Relaxed structures from a DFT study of these cases:
- Hf(NO3)4 adsorbed on a full inhibitor layer of acetic acid (bound by AcOH → C2H3O2* + ½ H2; 7.4 per nm²) on bare W(110)
- the reaction Hf(NO3)4 → HfN4O12* (with its ring open) at a full inhibitor layer of acetic acid (bound by AcOH → C2H3O2* + ½ H2; 7.4 per nm²) on bare W(110)
- the reaction [C2H3O2]* + Hf(NO3)4 → NO3* + [C2H3O2]Hf(NO3)3* at a full inhibitor layer of acetic acid (bound by AcOH → C2H3O2* + ½ H2; 7.4 per nm²) on bare W(110)
- Hf(NO3)4 adsorbed on a full inhibitor layer of acetic acid (bound by AcOH → C2H3O2* + ½ H2; 7.4 per nm²), less one molecule per cell, on bare W(110)
- the reaction Hf(NO3)4 → HfN4O12* (with its ring open) at a full inhibitor layer of acetic acid (bound by AcOH → C2H3O2* + ½ H2; 7.4 per nm²), less one molecule per cell, on bare W(110)

They can include metastable forms and reference structures, such as a clean host or a free molecule. Learned potentials proposed many of the starting structures, and made any amorphous part.

A slab (C20H30HfN4O32W84), relaxed in r2SCAN+rVV10 with the first 42 atoms held:
171
Lattice="12.9382 0 0 -5.9863 11.47 0 0 0 30" pbc="T T F"
W 3.862 0.273 6
W 11.586 0.819 6
W 6.373 1.365 6
W 1.159 1.912 6
W 8.883 2.458 6
W 3.669 3.004 6
W -1.545 3.55 6
W 6.179 4.096 6
W 0.965 4.643 6
W 8.69 5.189 6
W 3.476 5.735 6
W -1.738 6.281 6
W 5.986 6.827 6
W 0.772 7.374 6
W 8.497 7.92 6
W 3.283 8.466 6
W -1.931 9.012 6
W 5.793 9.558 6
W 0.579 10.104 6
W -4.635 10.651 6
W 3.09 11.197 6
W 0 0 8.235
W 7.724 0.546 8.235
W 2.51 1.092 8.235
W 10.235 1.639 8.235
W 5.021 2.185 8.235
W -0.193 2.731 8.235
W 7.531 3.277 8.235
W 2.317 3.823 8.235
W 10.042 4.37 8.235
W 4.828 4.916 8.235
W -0.386 5.462 8.235
W 7.338 6.008 8.235
W 2.124 6.554 8.235
W -3.09 7.101 8.235
W 4.635 7.647 8.235
W -0.579 8.193 8.235
W 7.145 8.739 8.235
W 1.931 9.285 8.235
W -3.283 9.832 8.235
W 4.441 10.378 8.235
W -0.772 10.924 8.235
W 8.888 2.458 10.445
W 8.687 5.194 10.448
W 5.791 9.565 10.45
W 3.086 11.196 10.442
W 3.847 0.274 10.481
W 11.597 0.817 10.463
W 6.363 1.366 10.475
W 1.168 1.913 10.49
W 3.665 2.997 10.467
W -1.544 3.549 10.454
W 6.174 4.09 10.456
W 0.973 4.635 10.467
W 3.479 5.73 10.465
W -1.73 6.281 10.46
W 5.994 6.85 10.473
W 0.772 7.372 10.468
W 8.508 7.919 10.457
W 3.276 8.464 10.451
W -1.932 9.019 10.46
W 0.572 10.112 10.456
W -4.641 10.638 10.495
W 10.22 1.65 12.641
W 7.535 3.278 12.631
W 10.048 4.36 12.647
W 7.359 5.98 12.642
W -3.104 7.085 12.647
W 1.956 9.268 12.649
W 4.436 10.355 12.636
W 12.908 0.043 12.685
W 7.747 0.542 12.652
W 5.017 2.196 12.692
W -0.194 2.749 12.675
W 2.298 3.851 12.703
W 4.803 4.917 12.673
W -0.413 5.48 12.659
W 2.106 6.559 12.67
W 4.658 7.639 12.652
W -0.583 8.195 12.655
W -3.23 9.826 12.719
W -0.739 10.919 12.681
W 2.515 1.095 12.761
W 7.147 8.744 12.918
O 7.147 8.753 14.64
O 12.559 0.003 14.727
O 7.603 0.355 14.719
O 10.233 1.893 14.706
O 5.343 2.42 14.745
O -0.037 2.963 14.736
O 7.41 3.213 14.685
O 10.028 4.107 14.716
O 4.888 5.185 14.728
O -0.484 5.731 14.726
O 7.576 6.033 14.703
O 2.117 6.823 14.748
O -3.307 6.88 14.717
O 4.729 7.402 14.724
O -0.677 7.945 14.717
O 1.988 9.042 14.711
O -3.143 9.689 14.7
O 4.57 10.505 14.664
O -0.449 11.01 14.705
O 2.002 3.855 14.77
O 2.358 0.999 14.851
C 6.367 2.89 15.323
C 10.124 2.998 15.318
C 4.88 6.304 15.331
C 8.601 6.455 15.32
C -0.66 6.833 15.326
C 2.121 7.949 15.336
C 5.524 11.052 15.298
C 0.624 11.306 15.313
C 0.94 3.486 15.355
N -2.666 9.794 15.848
C 2.448 1.008 16.097
H 3.564 2.806 16.25
H 4.399 1.339 16.729
C 3.45 1.868 16.785
C 10.105 2.973 16.81
C 6.396 3.077 16.807
C 0.809 3.663 16.834
C 5.062 6.297 16.811
C 8.559 6.447 16.807
C -0.84 6.818 16.807
C 2.321 8.009 16.814
O -3.512 9.266 16.758
C 0.706 11.001 16.764
C 5.344 11.206 16.759
O 1.674 0.307 16.861
H 0.255 10.025 16.925
H 10.3 0.026 16.957
H -0.106 4.215 17.037
H 5.986 5.773 17.042
H 3.206 8.616 17.013
H 7.205 3.755 17.062
H -1.501 5.996 17.078
H 7.788 7.151 17.117
H -1.257 7.763 17.147
H 1.738 11.017 17.106
H 12.024 0.465 17.16
H 9.29 2.332 17.151
H 11.032 2.535 17.179
H 5.45 3.465 17.171
H 9.984 3.974 17.215
H 1.665 4.196 17.241
H 8.281 5.454 17.16
H -3.436 6.756 17.238
H 2.452 7.016 17.231
H 5.112 7.304 17.211
H 5.525 10.242 17.238
H 6.585 2.128 17.31
H 0.714 2.689 17.32
H 4.251 5.739 17.283
H 0.115 6.641 17.302
H 1.48 8.5 17.301
H 6.092 0.22 17.354
H 3.188 2.01 17.831
O 7.095 9 18.141
Hf -4.133 10.371 18.354
O -1.936 10.911 18.38
O 0.148 0.224 19.121
N -1.611 9.905 19.1
N 6.924 8.762 19.411
O -0.482 9.622 19.383
O -2.63 9.217 19.486
O 6.032 8.078 19.817
O 2.146 0.505 19.854
N 0.913 0.894 19.9
O 7.803 9.319 20.139
O 0.538 1.798 20.584

A slab (C20H30HfN4O32W84), relaxed in r2SCAN+rVV10 with the first 42 atoms held:
171
Lattice="12.9382 0 0 -5.9863 11.47 0 0 0 30" pbc="T T F"
W 3.862 0.273 6
W 11.586 0.819 6
W 6.373 1.365 6
W 1.159 1.912 6
W 8.883 2.458 6
W 3.669 3.004 6
W -1.545 3.55 6
W 6.179 4.096 6
W 0.965 4.643 6
W 8.69 5.189 6
W 3.476 5.735 6
W -1.738 6.281 6
W 5.986 6.827 6
W 0.772 7.374 6
W 8.497 7.92 6
W 3.283 8.466 6
W -1.931 9.012 6
W 5.793 9.558 6
W 0.579 10.104 6
W -4.635 10.651 6
W 3.09 11.197 6
W 0 0 8.235
W 7.724 0.546 8.235
W 2.51 1.092 8.235
W 10.235 1.639 8.235
W 5.021 2.185 8.235
W -0.193 2.731 8.235
W 7.531 3.277 8.235
W 2.317 3.823 8.235
W 10.042 4.37 8.235
W 4.828 4.916 8.235
W -0.386 5.462 8.235
W 7.338 6.008 8.235
W 2.124 6.554 8.235
W -3.09 7.101 8.235
W 4.635 7.647 8.235
W -0.579 8.193 8.235
W 7.145 8.739 8.235
W 1.931 9.285 8.235
W -3.283 9.832 8.235
W 4.441 10.378 8.235
W -0.772 10.924 8.235
W 5.993 6.842 10.448
W 3.093 11.189 10.425
W 3.855 0.273 10.478
W 11.589 0.814 10.458
W 6.359 1.349 10.473
W 1.171 1.93 10.479
W 8.877 2.457 10.465
W 3.658 3.01 10.468
W -1.549 3.554 10.452
W 6.19 4.089 10.458
W 0.984 4.633 10.485
W 8.688 5.199 10.453
W 3.483 5.729 10.484
W -1.731 6.28 10.458
W 0.776 7.368 10.485
W 8.497 7.916 10.469
W 3.282 8.472 10.455
W -1.929 9.009 10.457
W 5.797 9.56 10.472
W 0.568 10.109 10.459
W -4.631 10.65 10.469
W 10.204 1.65 12.643
W -0.201 2.746 12.636
W 7.534 3.297 12.626
W 4.872 4.967 12.596
W 12.896 0.011 12.656
W 7.715 0.541 12.674
W 2.544 1.112 12.696
W 5.032 2.128 12.684
W 10.038 4.352 12.651
W -0.392 5.454 12.657
W 7.337 5.953 12.697
W 2.108 6.609 12.676
W -3.089 7.114 12.663
W 4.664 7.662 12.663
W -0.596 8.159 12.683
W 7.135 8.749 12.678
W 1.938 9.339 12.651
W -3.324 9.824 12.675
W 4.422 10.396 12.668
W -0.775 10.899 12.71
W 2.323 3.841 12.875
O 3.842 4.697 14.341
O 7.552 1.04 14.576
O 5.574 2.271 14.591
O 2.394 0.788 14.747
O 10.206 1.898 14.712
N 7.01 2.362 14.696
O -0.234 2.729 14.713
O 9.99 4.11 14.707
O -0.416 5.589 14.713
O 7.685 6.036 14.72
O -3.234 6.946 14.729
O 4.86 7.725 14.731
O 1.929 9.209 14.698
O -3.469 10.037 14.744
O 4.608 10.57 14.719
O 6.665 11.409 14.72
O 2.189 7.004 14.755
O -0.613 7.802 14.769
O 6.904 8.599 14.756
O -0.76 10.812 14.76
O 1.841 3.454 14.864
C 10.138 3.005 15.319
C 8.713 6.437 15.335
C -0.564 6.675 15.347
C 2.162 8.136 15.327
C 5.618 11.033 15.33
C -3.628 11.141 15.344
C 0.784 3.028 15.397
C 5.903 8.093 15.354
C 4.291 4.875 15.6
O 5.478 4.966 15.8
O 7.286 2.77 15.968
C -0.656 10.826 16
H 2.354 5.418 16.348
H -1.916 9.131 16.333
O 5.885 0.311 16.635
C 3.278 4.97 16.692
C 10.234 3.067 16.8
C 8.772 6.304 16.817
C -0.646 6.553 16.838
C 5.948 7.876 16.828
C 2.434 8.3 16.784
C -1.154 9.705 16.848
C 5.582 11.116 16.815
C -3.872 11.156 16.817
C 0.751 2.897 16.882
H 3.215 9.053 16.877
H 1.189 0.221 17.005
H 3.075 3.965 17.042
H 5.908 6.797 16.998
H -0.302 9.056 17.034
H 11.817 0.659 17.124
H -1.812 3.63 17.073
H -0.846 5.517 17.095
H 9.665 5.745 17.086
H 10.256 2.079 17.244
H -0.098 2.306 17.205
H 1.676 2.453 17.239
H 9.375 3.612 17.178
H 7.884 5.799 17.186
H -1.423 7.188 17.25
H -3.936 10.148 17.217
H 6.334 10.456 17.244
H 4.601 10.86 17.196
H 2.909 0.243 17.316
H 0.684 3.888 17.337
H 0.305 6.838 17.294
H 8.862 7.292 17.275
H 2.734 7.379 17.268
H 5.079 8.318 17.312
H 6.855 8.288 17.259
H 1.564 8.719 17.29
O 8.509 0.576 17.502
O 4.484 2.364 17.489
H 3.728 5.523 17.516
Hf 6.66 1.843 17.667
H -1.486 10.085 17.812
O 6.553 4.014 18.345
N 2.29 11.348 18.559
N 4.23 2.238 18.744
O 3.044 10.502 18.962
O 7.173 0.166 19.123
O 8.091 2.737 19.119
N 7.558 3.915 19.131
O 3.142 2.434 19.212
O 5.241 1.864 19.43
O 7.985 4.818 19.786
